Relaxed structures: P-3m1 Er2O2Se(0001) on R-3m RbTbSe2(11-20)

10 cells of Er2O2Se(0001) on 2 of RbTbSe2(11-20), with [11-20] along [1-100]; the film is strained by −1.2% and −5.0% in the plane and +2.5% along its normal. The learned potential PET-MAD placed the film on the substrate, for up to three pairs of terminations. DFT then relaxed up to 6 Å on each side of the interface, with the rest of the substrate held and the rest of the film rigid, and the same atoms of each slab alone.

The interface (60 Er, 60 O, 18 Rb, 66 Se and 18 Tb atoms), relaxed in r2SCAN+rVV10:
222
Lattice="7.3007 0 0 -2.4336 15.7997 0 0 0 51.84" pbc="T T F"
Rb 0.003 0.002 6.506
Rb 2.437 7.902 6.506
Se 2.62 2.495 6.748
Se -0.178 5.403 6.747
Se 5.054 10.395 6.748
Se 2.255 13.303 6.747
Tb 4.871 3.952 7.245
Tb 0.003 11.852 7.245
Rb 3.654 -0.001 8.809
Tb 1.219 3.95 8.765
Rb -1.214 7.898 8.809
Tb 3.653 11.85 8.765
Se 6.151 2.3 8.99
Se 3.586 5.601 8.988
Se 1.283 10.2 8.99
Se -1.281 13.501 8.988
Se 2.443 2.417 11.014
Se -0.007 5.482 11.015
Se 4.876 10.317 11.014
Se 2.427 13.382 11.015
Rb 0.004 -0.002 11.075
Tb 4.868 3.951 11.107
Rb 2.438 7.898 11.075
Tb 0.001 11.851 11.107
Rb 3.65 0 13.132
Se 6.084 2.385 13.132
Tb 1.217 3.95 13.132
Se 3.65 5.515 13.132
Rb -1.217 7.9 13.132
Se 1.217 10.285 13.132
Tb 3.65 11.85 13.132
Se -1.217 13.415 13.132
Rb 0 0 15.239
Se 2.434 2.385 15.239
Tb 4.867 3.95 15.239
Se 0 5.515 15.239
Rb 2.434 7.9 15.239
Se 4.867 10.285 15.239
Tb 0 11.85 15.239
Se 2.434 13.415 15.239
Rb 3.65 0 17.347
Se 6.084 2.385 17.347
Tb 1.217 3.95 17.347
Se 3.65 5.515 17.347
Rb -1.217 7.9 17.347
Se 1.217 10.285 17.347
Tb 3.65 11.85 17.347
Se -1.217 13.415 17.347
Se 2.471 2.398 19.391
Tb 4.9 3.975 19.434
Tb -0.036 11.825 19.43
Se 2.39 13.399 19.382
Rb -2.433 15.797 19.365
Se 0.036 5.488 19.496
Rb 2.424 7.89 19.543
Se 4.828 10.295 19.478
Rb 1.207 15.787 21.36
Se 6.158 2.297 21.486
Se -1.3 13.486 21.487
Tb 1.329 3.833 21.633
Tb 3.537 11.915 21.598
Se 3.726 5.431 21.69
Rb 6.049 7.915 21.743
Se 1.116 10.35 21.669
Se 2.622 2.136 23.539
Se 2.222 13.581 23.503
Rb 4.779 15.758 23.507
Tb 5.033 3.705 23.572
Se 0.004 5.352 23.585
Se 4.794 10.49 23.628
Tb -0.126 12.103 23.571
Rb 2.396 7.909 23.691
O 5.711 3.49 25.82
O 0.022 12.827 25.829
O 0.613 0.375 26.107
O 4.381 0.379 26.068
O 2.127 9.826 26.131
O 3.943 13.064 26.147
O 2.329 3.719 26.187
O 4.028 6.752 26.153
O 0.492 6.855 26.233
O -1.359 9.81 26.293
Er 0.433 4.69 26.385
Er 2.01 14.031 26.375
Er 2.475 1.513 26.458
Er 4.029 10.909 26.462
Er 6.082 1.432 26.847
Er 5.895 7.759 26.818
Er 4.063 4.686 26.924
Er 0.354 10.863 26.946
Er -1.656 14.092 26.875
Er 2.252 7.802 26.998
Se 0.62 2.555 28.648
Se 0.191 15.167 28.647
Se 4.219 2.492 28.709
Se 6.008 5.638 28.706
Se -1.589 11.972 28.738
Se 2.137 12.034 28.679
Se 3.737 15.126 28.717
Se 2.249 5.656 28.792
Se 0.363 8.81 28.835
Se 4.066 8.884 28.766
Er 0.701 0.407 30.683
Er 4.349 0.402 30.72
Er 2.398 3.565 30.724
Er 6.055 3.56 30.709
Er 4.102 6.73 30.715
Er -1.489 9.894 30.748
Er 2.165 9.896 30.727
Er 3.866 13.049 30.723
Er 0.218 13.05 30.694
Er 0.455 6.724 30.751
O 2.513 1.462 31.311
O 6.164 1.462 31.311
O 0.566 4.622 31.311
O 4.217 4.622 31.311
O 2.27 7.782 31.311
O 5.92 7.782 31.311
O 0.323 10.942 31.311
O 3.973 10.942 31.311
O -1.624 14.102 31.311
O 2.027 14.102 31.311
O 0.675 0.405 33.001
O 4.325 0.405 33.001
O 2.378 3.565 33.001
O 6.029 3.565 33.001
O 0.432 6.725 33.001
O 4.082 6.725 33.001
O -1.515 9.885 33.001
O 2.135 9.885 33.001
O 0.188 13.045 33.001
O 3.839 13.045 33.001
Er 2.49 1.461 33.596
Er 6.141 1.461 33.596
Er 0.543 4.621 33.596
Er 4.194 4.621 33.596
Er 2.247 7.781 33.596
Er 5.897 7.781 33.596
Er 0.3 10.941 33.596
Er 3.95 10.941 33.596
Er -1.647 14.101 33.596
Er 2.003 14.101 33.596
Se 0.622 2.514 35.595
Se 4.272 2.514 35.595
Se 2.325 5.674 35.595
Se 5.975 5.674 35.595
Se 0.378 8.834 35.595
Se 4.029 8.834 35.595
Se -1.569 11.994 35.595
Se 2.082 11.994 35.595
Se 0.135 15.154 35.595
Se 3.785 15.154 35.595
Er 0.698 0.407 37.594
Er 4.348 0.407 37.594
Er 2.402 3.567 37.594
Er 6.052 3.567 37.594
Er 0.455 6.727 37.594
Er 4.105 6.727 37.594
Er -1.492 9.887 37.594
Er 2.158 9.887 37.594
Er 0.211 13.047 37.594
Er 3.862 13.047 37.594
O 2.513 1.462 38.189
O 6.164 1.462 38.189
O 0.566 4.622 38.189
O 4.217 4.622 38.189
O 2.27 7.782 38.189
O 5.92 7.782 38.189
O 0.323 10.942 38.189
O 3.973 10.942 38.189
O -1.624 14.102 38.189
O 2.027 14.102 38.189
O 0.675 0.405 39.878
O 4.325 0.405 39.878
O 2.378 3.565 39.878
O 6.029 3.565 39.878
O 0.432 6.725 39.878
O 4.082 6.725 39.878
O -1.515 9.885 39.878
O 2.135 9.885 39.878
O 0.188 13.045 39.878
O 3.839 13.045 39.878
Er 2.488 1.46 40.51
Er 6.138 1.46 40.51
Er 0.541 4.62 40.51
Er 4.192 4.62 40.51
Er 2.245 7.78 40.51
Er 5.895 7.78 40.51
Er 0.298 10.94 40.51
Er 3.948 10.94 40.51
Er -1.649 14.1 40.51
Er 2.001 14.1 40.51
Se 0.625 2.514 42.542
Se 4.275 2.514 42.542
Se 2.328 5.674 42.542
Se 5.979 5.674 42.542
Se 0.381 8.834 42.542
Se 4.032 8.834 42.542
Se -1.566 11.994 42.542
Se 2.085 11.994 42.542
Se 0.138 15.154 42.542
Se 3.788 15.154 42.542
Er 0.702 0.405 44.578
Er 4.352 0.405 44.578
Er 2.406 3.565 44.578
Er 6.056 3.565 44.578
Er 0.459 6.725 44.578
Er 4.109 6.725 44.578
Er -1.488 9.885 44.578
Er 2.162 9.885 44.578
Er 0.215 13.045 44.578
Er 3.866 13.045 44.578
O 2.512 1.46 45.214
O 6.163 1.46 45.214
O 0.565 4.62 45.214
O 4.216 4.62 45.214
O 2.269 7.78 45.214
O 5.919 7.78 45.214
O 0.322 10.94 45.214
O 3.972 10.94 45.214
O -1.625 14.1 45.214
O 2.026 14.1 45.214

The strained slab of P-3m1 Er2O2Se(0001) alone (60 Er, 60 O and 30 Se atoms), relaxed in r2SCAN+rVV10:
150
Lattice="7.3007 0 0 -2.4336 15.7997 0 0 0 33.6" pbc="T T F"
O 0.67 0.399 7.326
O 4.321 0.399 7.326
O 2.374 3.559 7.326
O 6.024 3.559 7.326
O 0.427 6.719 7.326
O 4.077 6.719 7.326
O -1.52 9.879 7.326
O 2.13 9.879 7.326
O 0.184 13.039 7.326
O 3.834 13.039 7.326
Er 2.475 1.454 7.946
Er 6.125 1.454 7.946
Er 0.528 4.614 7.946
Er 4.178 4.614 7.946
Er 2.232 7.773 7.946
Er 5.882 7.773 7.946
Er 0.285 10.933 7.946
Er 3.935 10.934 7.946
Er -1.662 14.093 7.946
Er 1.988 14.093 7.946
Se 0.613 2.508 9.932
Se 4.263 2.508 9.932
Se 2.317 5.668 9.932
Se 5.967 5.668 9.932
Se 0.37 8.828 9.932
Se 4.02 8.828 9.932
Se -1.577 11.988 9.932
Se 2.073 11.988 9.932
Se 0.126 15.148 9.932
Se 3.777 15.147 9.932
Er 0.696 0.402 11.925
Er 4.347 0.402 11.925
Er 2.4 3.562 11.925
Er 6.05 3.562 11.925
Er 0.453 6.722 11.925
Er 4.103 6.722 11.925
Er -1.494 9.882 11.925
Er 2.156 9.882 11.925
Er 0.21 13.042 11.925
Er 3.86 13.042 11.925
O 2.509 1.457 12.519
O 6.159 1.457 12.519
O 0.562 4.617 12.519
O 4.212 4.617 12.519
O 2.266 7.777 12.519
O 5.916 7.777 12.519
O 0.319 10.937 12.519
O 3.969 10.937 12.519
O -1.628 14.097 12.519
O 2.022 14.097 12.519
O 0.671 0.4 14.209
O 4.321 0.4 14.209
O 2.374 3.56 14.209
O 6.024 3.56 14.209
O 0.427 6.72 14.209
O 4.077 6.72 14.209
O -1.52 9.88 14.209
O 2.131 9.88 14.209
O 0.184 13.04 14.209
O 3.834 13.04 14.209
Er 2.486 1.456 14.803
Er 6.136 1.456 14.803
Er 0.539 4.615 14.803
Er 4.189 4.615 14.803
Er 2.243 7.775 14.803
Er 5.893 7.775 14.803
Er 0.296 10.935 14.803
Er 3.946 10.935 14.803
Er -1.651 14.095 14.803
Er 1.999 14.095 14.803
Se 0.617 2.509 16.802
Se 4.267 2.509 16.802
Se 2.321 5.669 16.802
Se 5.971 5.669 16.802
Se 0.374 8.829 16.802
Se 4.024 8.829 16.802
Se -1.573 11.988 16.802
Se 2.077 11.988 16.802
Se 0.13 15.148 16.802
Se 3.781 15.148 16.802
Er 0.694 0.402 18.801
Er 4.344 0.402 18.801
Er 2.397 3.562 18.801
Er 6.048 3.562 18.801
Er 0.45 6.722 18.801
Er 4.101 6.722 18.801
Er -1.497 9.882 18.801
Er 2.154 9.882 18.801
Er 0.207 13.042 18.801
Er 3.857 13.042 18.801
O 2.509 1.457 19.396
O 6.159 1.457 19.396
O 0.562 4.617 19.396
O 4.212 4.617 19.396
O 2.266 7.777 19.396
O 5.916 7.777 19.396
O 0.319 10.937 19.396
O 3.969 10.937 19.396
O -1.628 14.097 19.396
O 2.022 14.097 19.396
O 0.671 0.4 21.086
O 4.321 0.4 21.086
O 2.374 3.56 21.086
O 6.024 3.56 21.086
O 0.427 6.72 21.086
O 4.077 6.72 21.086
O -1.52 9.88 21.086
O 2.131 9.88 21.086
O 0.184 13.04 21.086
O 3.834 13.04 21.086
Er 2.484 1.455 21.718
Er 6.134 1.455 21.718
Er 0.537 4.615 21.718
Er 4.187 4.615 21.718
Er 2.24 7.774 21.718
Er 5.891 7.774 21.718
Er 0.293 10.934 21.718
Er 3.944 10.934 21.718
Er -1.653 14.094 21.718
Er 1.997 14.094 21.718
Se 0.62 2.509 23.75
Se 4.271 2.509 23.75
Se 2.324 5.669 23.75
Se 5.974 5.669 23.75
Se 0.377 8.829 23.75
Se 4.027 8.829 23.75
Se -1.57 11.989 23.75
Se 2.08 11.989 23.75
Se 0.133 15.149 23.75
Se 3.784 15.149 23.75
Er 0.698 0.4 25.785
Er 4.348 0.4 25.785
Er 2.401 3.56 25.785
Er 6.052 3.56 25.785
Er 0.454 6.72 25.785
Er 4.105 6.72 25.785
Er -1.492 9.88 25.785
Er 2.158 9.88 25.785
Er 0.211 13.04 25.785
Er 3.861 13.04 25.785
O 2.508 1.455 26.422
O 6.158 1.455 26.422
O 0.561 4.615 26.422
O 4.211 4.615 26.422
O 2.264 7.775 26.422
O 5.915 7.775 26.422
O 0.318 10.935 26.422
O 3.968 10.935 26.422
O -1.629 14.095 26.422
O 2.021 14.095 26.422
